Relaxed crystal structures

Ba3Rh3Tl (Cmcm), relaxed in r2SCAN:
{"group": "Cmcm", "cell": {"a": 4.617, "b": 11.531, "c": 14.527}, "sites": [["Ba", "4c", 0, 0.0039, 0.25], ["Ba", "8f", 0, 0.2858, 0.1084], ["Rh", "4c", 0, 0.683, 0.25], ["Rh", "8f", 0, 0.4278, 0.5903], ["Tl", "4a", 0, 0, 0]]}

Ba2SmCu4O8 (Cmmm), relaxed in r2SCAN:
{"group": "Cmmm", "cell": {"a": 3.868, "b": 27.178, "c": 3.889}, "sites": [["Ba", "4i", 0, 0.1358, 0], ["Sm", "2a", 0, 0, 0], ["Cu", "4j", 0, 0.2871, 0.5], ["Cu", "4j", 0, 0.4374, 0.5], ["O", "4i", 0, 0.4451, 0], ["O", "4j", 0, 0.0544, 0.5], ["O", "4j", 0, 0.2183, 0.5], ["O", "4j", 0, 0.3539, 0.5]]}

Ba3Cd2Sb4 (C2/m), relaxed in r2SCAN:
{"group": "C2/m", "cell": {"a": 18.094, "b": 4.904, "c": 7.793, "beta": 112.32}, "sites": [["Ba", "2a", 0, 0, 0], ["Ba", "4i", 0.1425, 0, 0.5898], ["Cd", "4i", 0.3314, 0, 0.0299], ["Sb", "4i", 0.2072, 0, 0.1939], ["Sb", "4i", 0.4964, 0, 0.3153]]}
